Relaxed point defects in CuSCaSrScO3 (P4/nmm)

Each is one defect in a periodic cell, named by the atoms that it adds and removes. Nearby atoms may have rearranged, and its site needn't be the most stable one. Unless it was free, the lattice is the bulk crystal's, which may come from another functional.

Cu in place of one O atom (Ca16Cu17O47S16Sc16Sr16, charge +2, atomic moments summing to 0.5 μB), relaxed in r2SCAN:
128
Lattice="7.9898 7.9898 0 -7.9898 7.9898 0 0 0 14.9565" pbc="T T T"
Cu -1.008 4.995 0.008
Cu 2.984 5.114 0.003
Cu 1.018 7.034 -0.001
Cu -2.992 7.054 0.006
Cu 3.001 8.987 0.014
Cu -2.992 10.923 0.005
Cu 1.015 10.938 -0.001
Cu 2.983 12.856 0.003
Cu -1.01 12.979 0.008
S 0.905 0.998 1.4
S -2.999 4.958 1.355
S 0.993 5.026 1.352
S 4.992 5.027 1.356
S -2.845 8.989 1.405
S 1.005 8.987 1.418
S 4.997 8.987 1.41
S 0.992 12.948 1.351
Cu -4.959 8.988 1.957
Ca -0.996 3.019 2.693
Ca 2.995 3.508 2.667
Ca -4.996 6.478 2.666
Ca -0.997 6.968 2.698
Ca 2.999 7.074 2.737
Ca 3 10.901 2.736
Ca -0.997 11.009 2.698
Ca -0.995 14.956 2.694
O -0.997 4.992 4.034
O -0.997 12.982 4.035
O -2.919 2.972 4.078
O 1.173 3.017 4.085
O -6.818 6.968 4.085
O -3.167 6.97 4.083
O 0.927 7.015 4.077
O 5.073 7.014 4.076
O 3.001 8.987 4.142
O -3.168 11.007 4.086
O 0.929 10.961 4.074
O -0.916 0.999 4.187
O 2.998 5.197 4.199
O -1.074 8.99 4.21
O 2.998 12.78 4.199
Sc -6.942 8.988 4.316
Sc -3.039 8.988 4.323
Sc 0.972 8.989 4.436
Sc 5.029 8.987 4.432
Sc -2.974 4.952 4.451
Sc 0.98 5.037 4.452
Sc 5.016 5.036 4.451
Sc 0.98 12.938 4.452
Sr -0.984 3.023 6.189
Sr 2.996 3.017 6.205
Sr -4.992 6.969 6.205
Sr -1.009 6.962 6.189
Sr 3.002 7.062 6.19
Sr 3.001 10.915 6.191
Sr -1.007 11.015 6.19
Sr -0.985 14.953 6.189
O -6.716 8.987 6.314
O -3.283 8.989 6.318
O -2.872 4.982 6.44
O 0.879 5.008 6.44
O 1.06 8.99 6.439
O 4.954 8.987 6.437
O -2.873 12.999 6.44
O 0.88 12.964 6.44
O -0.932 2.869 8.563
O 2.995 3.088 8.591
O -4.996 6.897 8.591
O 3 6.881 8.568
O -1.065 7.121 8.562
O 7.056 7.116 8.563
O -1.064 10.854 8.563
O 3.001 11.096 8.568
Sr -3.038 4.992 8.845
Sr 1.042 4.995 8.845
Sr 4.953 4.996 8.845
Sr -6.974 8.988 8.771
Sr -3.013 8.988 8.775
Sr 0.938 8.988 8.843
Sr 5.057 8.988 8.843
Sr 1.041 12.978 8.845
Sc -0.984 2.985 10.572
Sc 2.995 3.006 10.608
Sc -4.995 6.98 10.609
Sc -1.015 7.005 10.573
Sc 2.997 6.982 10.575
Sc -1.015 10.97 10.573
Sc 2.997 10.993 10.576
Sc -0.984 14.991 10.573
O -1 4.995 10.842
O 2.998 8.988 10.842
O -1 12.981 10.842
O -2.988 2.998 10.886
O 1 3.005 10.942
O -3.001 6.984 10.94
O 0.99 6.99 10.88
O 5.002 6.988 10.884
O -4.997 8.988 10.87
O -3 10.991 10.94
O 0.991 10.986 10.878
O 1 14.971 10.943
O 2.996 4.998 10.973
O -0.993 8.988 10.966
O 6.982 8.988 10.956
O 2.996 12.977 10.974
Ca 0.959 0.998 12.231
Ca -2.967 8.988 12.242
Ca 1.016 8.988 12.242
Ca 4.976 8.988 12.243
Ca -2.981 4.977 12.269
Ca 0.982 5.012 12.269
Ca 5.009 5.008 12.269
Ca 0.983 12.964 12.269
S -0.997 3.008 13.646
S -1.005 6.976 13.643
S 2.988 7.034 13.603
S 2.988 10.94 13.604
S -1.005 11 13.641
S -0.999 14.967 13.646
S 3.006 3.059 13.66
S -4.985 6.926 13.661
Cu -5.057 8.988 14.512
Cu 6.784 8.988 14.849
Cu -0.794 8.988 14.852
Cu 0.99 2.94 14.951
Cu -7.001 7.045 14.95
Cu 4.949 7.01 14.952
Cu 4.953 10.961 14.952

Cu in place of one O atom (Ca16Cu17O47S16Sc16Sr16, charge -2, atomic moments summing to 0.4 μB), relaxed in r2SCAN:
128
Lattice="7.9898 7.9898 0 -7.9898 7.9898 0 0 0 14.9565" pbc="T T T"
Cu -1.003 4.979 0.004
Cu 2.987 5.008 0.008
Cu -3.013 6.994 0.002
Cu 1.058 7 0
Cu -0.955 8.989 0.003
Cu 6.931 8.989 0.006
Cu -3.013 10.983 0.002
Cu 1.058 10.977 -0.001
Cu -1.003 12.999 0.004
Cu 2.986 12.97 0.008
S -3.004 4.956 1.313
S 0.989 4.993 1.321
S 4.987 5.031 1.314
S -6.979 8.989 1.28
S -2.998 8.988 1.308
S 0.998 8.989 1.34
S 4.938 8.988 1.282
S 0.988 12.984 1.321
Ca -1.052 3.027 2.673
Ca 2.907 2.961 2.691
Ca -5.083 7.028 2.691
Ca -1.005 7.019 2.654
Ca 3.063 7.024 2.696
Ca 6.937 6.961 2.673
Ca -1.005 10.959 2.654
Ca 3.063 10.954 2.696
O 6.911 8.989 3.649
O -3.043 7.022 3.921
O -3.043 10.956 3.921
O 0.916 3.027 4.01
O 2.982 4.984 4.014
O -1.022 5.092 4.029
O 1.031 7.012 3.957
O 3.053 8.989 3.972
O 1.031 10.966 3.958
O -1.022 12.886 4.03
O 2.982 12.994 4.014
O 0.917 14.951 4.009
O -5.068 8.989 4.057
O -1.002 8.989 4.06
O -2.973 3.022 4.187
O 5.018 6.966 4.187
Sc 0.99 5.026 4.335
Sc -3.045 8.989 4.323
Sc 1.036 8.989 4.313
Sc 0.99 12.952 4.335
Sc 0.837 0.999 4.372
Sc -3.026 5.055 4.366
Sc -3.026 12.923 4.367
Sc 5.074 8.989 4.541
Sr -0.997 7.068 6.137
Sr -0.997 10.91 6.137
Sr -1.022 3.407 6.207
Sr -4.961 7.032 6.179
Sr 2.94 7.023 6.15
Sr -4.959 10.945 6.179
Sr 2.94 10.955 6.15
Sr -1.02 14.571 6.207
O -2.997 5.202 6.379
O 0.925 5.156 6.361
O -2.957 8.988 6.359
O 0.97 8.99 6.357
O -2.998 12.777 6.38
O 0.925 12.82 6.361
O 4.41 8.988 6.46
Cu 0.503 0.999 6.7
O 2.939 6.747 8.543
O 2.939 11.233 8.543
O -1.232 3.375 8.605
O -0.972 7.091 8.581
Sr 5.394 8.99 8.557
O -0.972 10.889 8.581
O -1.231 14.604 8.605
O -4.84 7.018 8.654
O -4.84 10.961 8.654
Sr 1.01 5.001 8.789
Sr -3.056 5.08 8.798
Sr -2.982 8.989 8.806
Sr 0.989 8.989 8.803
Sr -3.056 12.9 8.798
Sr 1.011 12.977 8.79
Sr -6.722 8.989 9.081
Sc 3.038 6.984 10.526
Sc 3.038 10.993 10.525
Sc -1.016 3.062 10.559
Sc -0.968 7.003 10.605
Sc -0.968 10.975 10.605
Sc -1.015 14.916 10.559
O -0.962 0.999 10.707
Sc -4.946 6.975 10.673
Sc -4.946 11.002 10.672
O 1.008 3.016 10.846
O 2.993 8.989 10.827
O 1.008 14.961 10.846
O 1.035 6.991 10.893
O 1.036 10.986 10.892
O -2.985 3.011 10.993
O -4.958 4.991 10.973
O -0.968 5.029 11.023
O 3.031 4.997 10.973
O -2.955 7.014 10.976
O 5.004 6.976 10.993
O -4.992 8.989 11.018
O -0.947 8.989 10.981
O -2.955 10.963 10.976
O -0.968 12.949 11.023
Ca 4.996 8.988 12.19
Ca 0.954 0.999 12.291
Ca -2.97 4.987 12.31
Ca 1.028 5.022 12.277
Ca -2.947 8.989 12.321
Ca 1.063 8.989 12.259
Ca -2.97 12.99 12.31
Ca 1.028 12.955 12.277
S -0.982 2.964 13.576
S 2.988 3.013 13.618
S -5.003 6.975 13.618
S 2.991 7.003 13.589
S 7.007 7.024 13.576
S 2.991 10.974 13.589
S -0.98 6.988 13.652
S -0.979 10.991 13.652
Cu -2.988 2.987 14.893
Cu 0.955 3.012 14.946
Cu 5.002 7 14.893
Cu 2.991 8.989 14.945
Cu 0.954 14.965 14.947
Cu -5.009 8.989 14.951

Cu in place of one S atom (Ca16Cu17O48S15Sc16Sr16, charge +1), loosely relaxed in r2SCAN:
128
Lattice="7.9898 7.9898 0 -7.9898 7.9898 0 0 0 14.9565" pbc="T T T"
Cu -1 5.059 0.002
Cu 3 5.06 -0.001
Cu 0.998 7.009 0.017
Cu -1.003 8.989 0.002
Cu 2.988 8.988 0.006
Cu 0.997 10.964 0.015
Cu -1.002 12.919 0
Cu 3 12.917 -0.001
Cu 0.994 0.997 1.151
S -2.998 4.994 1.344
S 1.001 4.99 1.341
S 4.992 4.995 1.343
S 0.997 12.986 1.338
S -3.008 8.988 1.354
S 0.992 8.988 1.357
S 4.994 8.989 1.354
Ca -1.037 3.034 2.687
Ca 3.029 3.031 2.687
Ca -4.964 6.955 2.686
Ca -1.003 6.995 2.704
Ca 2.995 6.995 2.704
Ca -1.003 10.982 2.705
Ca 2.995 10.982 2.706
Ca -1.035 14.942 2.684
O -0.987 0.994 3.962
O 0.992 2.986 3.986
O -6.991 7.002 3.994
O -5.016 8.992 3.984
O -2.995 2.998 4.075
O -1.003 5.007 4.065
O 2.995 4.995 4.066
O -3.005 6.99 4.069
O 1 6.986 4.066
O 4.989 6.988 4.068
O -1.012 8.983 4.077
O 3.002 8.991 4.081
O -2.995 10.988 4.07
O 0.993 10.99 4.063
O -1.003 12.98 4.068
O 2.995 12.975 4.065
Sc 0.991 1 4.396
Sc -2.998 4.994 4.4
Sc 0.995 4.979 4.38
Sc 4.991 4.993 4.4
Sc -3.021 8.989 4.379
Sc 0.995 8.989 4.391
Sc 5.012 8.988 4.376
Sc 0.996 12.996 4.379
Sr -1.01 6.989 6.141
Sr 3.003 6.987 6.137
Sr -1.003 10.983 6.14
Sr 2.992 10.988 6.138
Sr -1.004 3.004 6.154
Sr 2.996 3.003 6.151
Sr -4.988 6.987 6.151
Sr 6.978 6.987 6.156
O 0.976 1.002 6.403
O -3.007 4.997 6.415
O 0.998 4.958 6.399
O 4.99 4.99 6.415
O -3.045 8.991 6.4
O 0.995 8.984 6.41
O 5.054 8.985 6.397
O 1.002 13.019 6.399
O -0.998 2.996 8.567
O 2.983 2.988 8.564
O -5.006 6.997 8.565
O -1.013 6.98 8.553
O 3.009 6.982 8.55
O -1.018 11 8.552
O 3.016 10.995 8.55
O -0.995 14.976 8.568
Sr -2.99 4.991 8.822
Sr 0.993 4.988 8.813
Sr 4.989 4.991 8.822
Sr -6.993 8.984 8.827
Sr -3.01 8.99 8.814
Sr 1 8.993 8.825
Sr 4.997 8.988 8.812
Sr 0.993 12.986 8.815
Sc -1 2.995 10.586
Sc 2.989 2.993 10.582
Sc -5.002 6.995 10.583
Sc -1.006 6.987 10.57
Sc 2.998 6.987 10.569
Sc 6.992 6.992 10.587
Sc -1.005 10.988 10.569
Sc 2.997 10.987 10.568
O -2.997 2.998 10.927
O 0.995 2.999 10.927
O -4.994 4.995 10.918
O -1.003 4.992 10.925
O 2.994 4.991 10.921
O -3.004 6.989 10.92
O 0.996 6.991 10.882
O 4.994 6.988 10.922
O -4.996 8.989 10.925
O -1.003 8.988 10.887
O 2.996 8.987 10.889
O 6.986 8.988 10.919
O -3.003 10.988 10.922
O 0.996 10.986 10.884
O -1.004 12.984 10.925
O 0.995 14.977 10.931
Ca 0.995 0.997 12.285
Ca -2.998 4.994 12.272
Ca 0.996 5.016 12.258
Ca 4.99 4.994 12.272
Ca -2.981 8.988 12.254
Ca 0.996 8.988 12.254
Ca 4.972 8.987 12.256
Ca 0.997 12.962 12.258
S -0.986 7.005 13.6
S 2.981 7.005 13.599
S -0.988 10.972 13.6
S 2.981 10.972 13.6
S -0.994 2.99 13.669
S 2.989 2.993 13.666
S -5.001 6.993 13.667
S 6.996 6.997 13.671
Cu 0.999 3.076 14.912
Cu -2.935 6.99 14.945
Cu 4.931 6.992 14.949
Cu -4.914 8.988 14.893
Cu 6.902 8.989 14.896
Cu -2.935 10.986 14.946
Cu 4.931 10.986 14.949
Cu 0.999 14.899 14.911

Cu in place of one S atom (Ca16Cu17O48S15Sc16Sr16, charge -1), relaxed in r2SCAN:
128
Lattice="7.9898 7.9898 0 -7.9898 7.9898 0 0 0 14.9565" pbc="T T T"
Cu -0.933 8.996 0.006
Cu 2.931 8.981 0.006
Cu 3.04 12.878 -0.001
Cu 0.635 3.117 0.123
Cu -6.636 6.869 0.123
Cu -1.126 1.344 0.158
Cu -4.872 8.642 0.167
Cu 0.992 0.998 1.094
S 4.993 4.992 1.337
S 0.972 5.107 1.345
S 1.023 12.872 1.349
S -2.998 4.992 1.383
S -2.875 8.965 1.362
S 0.999 8.989 1.408
S 4.867 9.012 1.36
Ca 7.011 7.019 2.602
Ca -5.018 10.958 2.6
Ca -1.026 3.015 2.689
Ca -4.975 6.97 2.693
Ca -0.994 6.997 2.708
Ca 2.987 6.997 2.677
Ca -0.995 10.978 2.679
Ca 2.989 10.977 2.708
O 0.997 2.985 4.001
O 2.994 4.986 4.03
O -6.995 7.001 4.02
O 4.985 6.991 4.035
O -5.004 8.997 4.031
O 6.995 8.98 4.014
O -2.992 10.984 4.038
O -1.003 12.989 4.032
O -1.001 5.007 4.11
O -2.994 6.991 4.11
O 1.007 6.986 4.11
O -1.002 8.981 4.108
O 2.996 8.991 4.115
O 0.988 10.987 4.103
O 4.984 10.985 4.115
O 2.992 12.969 4.108
Sc 4.99 4.993 4.337
Sc 0.994 0.999 4.379
Sc -2.999 4.993 4.426
Sc 1.005 4.977 4.368
Sc -3.009 8.996 4.374
Sc 0.996 8.988 4.407
Sc 5.003 8.98 4.377
Sc 0.986 12.996 4.368
Sr -0.985 2.982 6.142
Sr 3.001 3.007 6.128
Sr -5.006 7.001 6.138
Sr -1.001 7 6.113
Sr 3.015 6.971 6.127
Sr 6.975 6.985 6.128
Sr -1.016 11 6.129
Sr 2.975 10.981 6.112
O 0.979 1.01 6.393
O 1.041 4.933 6.395
O -3.01 4.999 6.443
O 4.989 4.992 6.381
O 5.047 8.948 6.403
O -3.032 9.027 6.402
O 0.989 8.986 6.42
O 0.964 13.032 6.396
O -0.939 7.033 8.505
O -5.075 7.069 8.547
O 2.941 10.936 8.505
O -0.935 2.933 8.552
O 3.043 6.938 8.555
O -4.994 10.983 8.572
O -1.06 11.046 8.556
O -1 14.975 8.572
Sr 0.997 0.996 8.827
Sr -2.99 4.99 8.841
Sr 0.999 4.977 8.811
Sr 4.989 4.993 8.806
Sr -3.02 8.997 8.816
Sr 1 8.988 8.81
Sr 5.005 8.981 8.818
Sr 0.985 13 8.812
Sc -0.984 7.005 10.519
Sc 2.975 10.97 10.519
Sc -0.989 2.983 10.588
Sc 2.986 2.989 10.601
Sc -5.011 7.005 10.582
Sc 3.01 6.973 10.581
Sc 6.997 6.997 10.601
Sc -1.019 11.003 10.581
O -0.993 5.003 10.777
O -2.989 6.997 10.764
O 4.979 10.98 10.769
O 2.984 12.974 10.766
O 1.01 6.993 10.873
O -1.004 9.001 10.864
O 2.995 8.975 10.868
O 6.984 8.984 10.95
O 0.981 10.985 10.871
O 0.999 2.997 10.955
O 2.994 4.983 10.951
O 5.002 6.989 10.95
O -4.993 8.992 10.957
O -3.01 10.988 10.955
O -1.004 12.994 10.954
O 0.992 14.98 10.959
Ca -3.001 4.995 12.189
Ca 0.995 8.988 12.243
Ca 0.985 5.001 12.281
Ca 4.99 4.993 12.31
Ca -2.993 8.974 12.277
Ca 4.982 9.002 12.276
Ca 1.009 12.978 12.278
Ca 0.997 0.998 12.413
S -1.186 3.169 13.479
S -4.814 6.82 13.481
S 2.949 10.942 13.549
S -0.958 7.037 13.551
S 3.012 6.984 13.62
S -1.018 10.995 13.62
S 2.885 2.907 13.788
S -0.898 15.071 13.784
Cu 2.983 4.984 14.949
Cu -2.899 6.96 14.942
Cu 5.029 7.027 14.939
Cu -3.035 10.942 14.932
Cu 4.891 11.013 14.936
Cu -0.977 12.997 14.948
Cu -1.044 5.099 14.954
Cu 1.006 7.057 14.955
Cu 0.99 10.922 14.953

Cu in place of one S atom (Ca16Cu17O48S15Sc16Sr16, charge -3), loosely relaxed in r2SCAN:
128
Lattice="7.9898 7.9898 0 -7.9898 7.9898 0 0 0 14.9565" pbc="T T T"
Cu -4.994 5.067 0.002
Cu -1.003 5.079 0.005
Cu 4.965 6.981 0.001
Cu 2.862 9.033 0.001
Cu -1.06 12.995 0.004
Cu 0.449 2.937 0.154
Cu -5.047 8.44 0.198
Cu 6.867 8.814 0.496
Cu 0.725 14.858 0.495
Cu 1.015 1.02 1.256
S -3 4.971 1.334
S 1.003 5.155 1.307
S -2.882 9.009 1.311
S 4.773 9.019 1.342
S 1.039 12.757 1.329
S -3.003 12.972 1.349
S 0.95 8.954 1.391
Ca 2.876 2.914 2.459
Ca -1.052 3.011 2.631
Ca -1.02 6.991 2.64
Ca 2.964 6.99 2.649
Ca -0.989 10.972 2.643
Ca -5.069 6.946 2.687
Ca 2.97 10.968 2.652
Ca 6.885 6.986 2.766
O 0.807 2.954 3.983
O 2.983 4.763 4.022
O -0.999 5.128 4.038
O -3.141 6.969 4.025
O -5.009 9.123 3.997
O 2.973 9.117 4.046
O -2.858 2.97 4.136
O 4.801 6.969 4.07
O -1 8.781 4.129
O -2.782 10.958 4.128
O 0.834 10.955 4.085
O 2.99 12.791 4.117
O -1.005 13.099 4.098
O 1.171 6.956 4.17
O -6.821 6.954 4.28
O 6.956 8.763 4.331
Sc -3.015 8.971 4.338
Sc 1 4.944 4.356
Sc -2.996 4.983 4.39
Sc -7.003 8.965 4.38
Sc 0.993 8.964 4.385
Sc 4.949 8.971 4.436
Sc -3.027 12.944 4.366
Sc 0.99 12.945 4.431
Sr -0.939 2.966 6.132
Sr -1.01 6.959 6.097
Sr 3.017 6.981 6.134
Sr -5.01 10.94 6.123
Sr 2.967 10.947 6.144
Sr -0.982 10.977 6.115
Sr -4.958 7.037 6.155
Sr -0.995 14.913 6.168
O 0.971 4.87 6.38
O 4.994 5.026 6.392
O -2.935 5.071 6.398
O -3.071 8.928 6.364
O 1.056 9.04 6.39
O 4.809 8.952 6.433
O -6.871 9.101 6.402
O 0.925 12.887 6.44
O -1.001 2.827 8.543
O 2.977 6.943 8.528
O -0.857 7.123 8.489
O -0.988 10.955 8.531
O 3.03 11.083 8.54
O -5.058 7.04 8.561
O 7.05 7.136 8.57
O -4.933 10.965 8.561
Sr 1.02 1.031 8.849
Sr -3.044 4.994 8.809
Sr 1.051 5.02 8.82
Sr -2.967 9.046 8.787
Sr 0.992 9.012 8.791
Sr 5.023 9.021 8.831
Sr -3.009 12.952 8.824
Sr 1.05 13.028 8.859
Sc -0.96 7.027 10.498
Sc 3.025 7.025 10.542
Sc -0.961 3.01 10.576
O -1.253 5.033 10.617
Sc -4.984 7.04 10.594
Sc 7.034 7.049 10.598
Sc -4.964 11.005 10.613
Sc -0.971 11.015 10.554
Sc 3.023 11.012 10.566
O -2.962 7.285 10.718
O 2.754 9.018 10.74
O 1.028 3.333 10.776
O -4.735 5.025 10.803
O 3.278 5.035 10.777
O -2.958 10.758 10.783
O 5.015 10.763 10.839
O -1.226 13.021 10.771
O 1.026 6.788 10.89
O 5.021 7.279 10.855
O -0.743 9.019 10.855
O 1.023 11.256 10.857
O 1.021 14.741 10.891
O -0.711 1.036 11.045
O -5.233 9.023 10.984
Ca -2.942 5.044 12.235
Ca 1.092 5.015 12.347
Ca 5.024 5.065 12.295
Ca -2.977 9.014 12.29
Ca 1.037 8.997 12.271
Ca 5.122 9.025 12.359
Ca 1.045 13.008 12.368
Ca -6.937 9.008 12.611
S -1.06 3.279 13.399
S -4.779 6.88 13.438
S 3.17 3.214 13.459
S -0.967 7.06 13.531
S 3.031 10.981 13.547
S 3.03 7.071 13.554
S -0.929 11.029 13.552
S -1.008 14.96 13.593
Cu -2.906 2.977 14.875
Cu 1.004 7.053 14.877
Cu -0.983 9.046 14.946
Cu -2.991 10.922 14.868
Cu 1.054 10.866 14.871
Cu 2.942 4.991 14.954
Cu -2.927 6.983 14.955

Cu in place of one S atom (Ca16Cu17O48S15Sc16Sr16, charge -2, atomic moments summing to 0.5 μB), loosely relaxed in r2SCAN:
128
Lattice="7.9898 7.9898 0 -7.9898 7.9898 0 0 0 14.9565" pbc="T T T"
Cu 3.056 4.989 0.001
Cu -1.057 5.119 0.004
Cu 1 7.053 0
Cu 5.002 7.053 0.006
Cu -0.99 9.05 0.005
Cu 2.913 8.991 0.003
Cu -0.933 12.99 0.006
Cu 0.451 3.008 0.214
Cu -4.982 8.521 0.224
Cu 1.159 14.809 0.22
Cu 6.8 9.139 0.314
Cu 0.954 0.958 1.196
S 1.022 5.076 1.262
S -2.922 9.004 1.317
S -2.959 12.981 1.324
S -3.004 4.976 1.361
S 0.962 8.968 1.383
S 4.808 9.022 1.377
S 1.043 12.822 1.374
Ca 2.873 2.927 2.51
Ca 2.973 6.963 2.649
Ca -1.064 2.981 2.695
Ca -5.04 6.945 2.704
Ca -1.009 6.973 2.663
Ca 6.978 7.01 2.654
Ca -1.005 10.978 2.656
Ca 2.97 10.968 2.677
O 0.856 2.964 3.973
O 2.985 4.803 4.001
O -1.002 5.085 4.039
O -3.113 6.972 4.036
O 4.834 6.967 4.035
O -5.006 9.101 3.987
O 2.974 9.087 4.046
O -1.004 13.102 4.04
O 1.127 6.953 4.105
O -1.005 8.812 4.103
O -2.814 10.964 4.12
O 0.859 10.957 4.066
O 2.987 12.823 4.13
O -2.903 2.974 4.164
O -6.852 6.96 4.21
O 6.963 8.816 4.205
Sc -3.016 8.975 4.344
Sc -3.014 12.957 4.34
Sc 0.999 4.95 4.36
Sc -2.999 4.986 4.403
Sc -7.001 8.967 4.372
Sc 0.989 8.96 4.379
Sc 4.961 8.956 4.406
Sc 0.98 12.955 4.418
Sr -0.95 2.961 6.146
Sr -4.986 7.034 6.149
Sr -1.011 6.975 6.119
Sr 3.012 6.98 6.145
Sr -5.005 10.946 6.126
Sr 2.964 10.932 6.128
Sr -0.992 10.982 6.123
Sr -1.017 14.944 6.14
O 1.081 1.097 6.393
O 0.985 4.882 6.377
O 4.992 5.034 6.371
O -2.928 5.088 6.406
O -3.079 8.931 6.367
O 4.878 8.895 6.411
O 1.043 9.021 6.383
O 0.906 12.899 6.425
O -1.005 2.827 8.549
O 2.982 6.932 8.548
O -0.868 7.128 8.504
O -1.031 10.972 8.541
O 3.044 11.045 8.52
O -5.073 7.028 8.559
O 7.041 7.088 8.578
O -4.939 10.979 8.566
Sr 1.009 1.028 8.834
Sr -3.036 4.994 8.811
Sr 1.038 5.014 8.83
Sr -2.979 9.035 8.796
Sr 0.99 9.003 8.79
Sr 5.021 8.999 8.811
Sr -3.011 12.962 8.822
Sr 1.025 13.02 8.835
Sc -0.967 7.021 10.509
Sc 3.013 10.998 10.533
Sc -0.974 3.004 10.578
O -1.237 5.024 10.631
Sc -4.993 7.032 10.589
Sc 3.02 7.007 10.561
Sc 7.018 7.032 10.601
Sc -4.978 10.998 10.612
Sc -0.984 11.009 10.559
O 1.014 3.288 10.816
O -4.789 5.012 10.797
O 3.242 5.019 10.832
O -2.973 7.24 10.755
O 2.788 9.004 10.78
O -2.971 10.791 10.824
O 5.002 10.786 10.833
O 1.016 11.21 10.833
O 1.02 6.804 10.911
O 5.016 7.233 10.885
O -0.783 9.015 10.875
O -1.185 13.013 10.851
O 1.01 14.779 10.906
O -0.759 1.022 11.037
O -5.211 9.014 10.969
Ca -2.962 5.037 12.216
Ca 5.012 5.02 12.32
Ca -2.985 9.009 12.296
Ca 1.025 8.994 12.279
Ca 5.073 9.028 12.335
Ca 1.03 12.986 12.325
Ca 1.092 5.005 12.362
Ca -6.954 9.011 12.561
S -1.103 3.253 13.423
S 3.108 3.128 13.511
S -4.815 6.865 13.469
S 3.033 7.042 13.585
S -0.965 7.056 13.557
S -0.961 11.022 13.577
S 2.976 10.963 13.567
S -0.926 15.034 13.746
Cu -2.99 3.049 14.862
Cu -4.932 4.99 14.943
Cu -3.029 10.927 14.924
Cu -2.922 6.985 14.953
Cu 0.995 10.916 14.951

Cu in place of one S atom (Ca16Cu17O48S15Sc16Sr16, charge -4, atomic moments summing to 0.5 μB), loosely relaxed in r2SCAN:
128
Lattice="7.9898 7.9898 0 -7.9898 7.9898 0 0 0 14.9565" pbc="T T T"
Cu 2.943 4.981 0.004
Cu -0.876 5.06 0.008
Cu -2.925 6.998 0.007
Cu -1.045 13.006 0.006
Cu 0.441 2.804 0.107
Cu -5.143 8.38 0.184
Cu 6.904 8.816 0.501
Cu 0.653 14.922 0.472
S -2.982 4.976 1.315
S -2.882 9.02 1.34
S 4.781 9.026 1.296
S 1.049 12.782 1.291
S -3.011 12.967 1.345
S 1.038 5.185 1.376
S 0.948 8.966 1.384
Cu 1.011 1.014 1.455
Ca 2.867 2.894 2.485
Ca -1.04 7.011 2.611
Ca 2.975 7.041 2.621
Ca -0.977 11.026 2.615
Ca 2.962 10.985 2.609
Ca -0.973 3.052 2.651
Ca -5.085 6.953 2.68
Ca 6.873 7.021 2.763
O -0.988 5.221 4.037
O -3.187 6.986 4.01
O 4.767 6.982 4.047
O 2.99 9.197 4.012
O 2.997 4.693 4.075
O 0.798 10.97 4.056
O 2.998 12.745 4.103
O -0.989 13.155 4.077
O -2.768 2.989 4.154
O 0.744 3.004 4.174
O 1.288 6.991 4.2
O -0.969 8.711 4.15
O -4.972 9.222 4.157
O -2.676 10.971 4.155
O -6.753 6.954 4.319
Sc -6.999 8.979 4.329
Sc -2.99 5 4.383
Sc 1.015 4.994 4.377
O 6.953 8.72 4.378
Sc -2.982 8.988 4.353
Sc 1.013 8.984 4.383
Sc 4.956 8.99 4.443
Sc -3.016 12.953 4.371
Sc 0.999 12.953 4.44
Sr -0.932 2.952 6.135
Sr 2.932 2.951 6.115
Sr -1.001 6.974 6.114
Sr 3.023 6.984 6.147
Sr -4.962 7.111 6.147
Sr -0.97 10.958 6.12
Sr 2.973 10.961 6.142
Sr -0.94 14.928 6.17
O 0.954 4.945 6.398
O -2.929 5.112 6.384
O 5.029 5.076 6.383
O -3.002 8.895 6.376
O 4.747 8.966 6.427
O -6.872 9.092 6.427
O 1.087 9.095 6.383
O 0.893 12.857 6.439
O 2.916 6.906 8.537
O -0.849 7.118 8.507
O -1.021 10.879 8.52
O 3.042 11.103 8.541
O -1.025 2.816 8.552
O -5.054 7.008 8.566
O 7.082 7.177 8.565
O -4.899 10.965 8.568
Sr 0.989 1.019 8.848
Sr -3.063 5.003 8.79
Sr 4.927 4.955 8.794
Sr 1.011 5.052 8.821
Sr 0.97 9.003 8.774
Sr 5.031 9.028 8.816
Sr -2.952 9.054 8.783
Sr 1.044 13.03 8.854
Sc -0.975 7.02 10.509
Sc 3.007 7.022 10.541
Sc -0.982 11.004 10.527
Sc -0.973 3.008 10.577
O -1.316 5.028 10.599
Sc -4.989 7.035 10.596
Sc 7.005 7.023 10.594
Sc -4.99 10.986 10.604
Sc 3.01 11.003 10.56
O -1.313 13.001 10.63
O 1.012 3.372 10.741
O -2.972 7.323 10.715
O 2.673 9.015 10.705
O -4.72 5.018 10.804
O 3.269 5.024 10.805
O 4.99 7.344 10.764
O -0.73 9.014 10.843
O -2.974 10.746 10.832
O 4.999 10.725 10.842
O 1.004 11.307 10.827
O 1.006 6.758 10.91
O 1.008 14.696 10.878
O -0.708 1.027 11.046
O -5.284 9.013 10.985
Ca -2.95 5.023 12.242
Ca -2.997 9.005 12.309
Ca 1.015 8.977 12.268
Ca -2.972 12.943 12.27
Ca 1.13 5.002 12.351
Ca 5.135 9.006 12.359
Ca 1.079 12.995 12.384
Ca -6.983 8.905 12.628
S -1.046 3.296 13.371
S -4.761 6.867 13.426
S -1.089 14.788 13.394
S 3.134 3.16 13.499
S -0.97 7.05 13.538
S 3.028 7.04 13.549
S -0.941 11.001 13.534
S 3.025 10.959 13.528
Cu -2.789 2.988 14.947
Cu -4.991 5.059 14.948
Cu 5.084 6.983 14.942
Cu 1.005 7.052 14.867
Cu 2.855 8.986 14.923
Cu -0.988 9.056 14.943
Cu -3.002 10.924 14.916
Cu 1.056 10.862 14.867
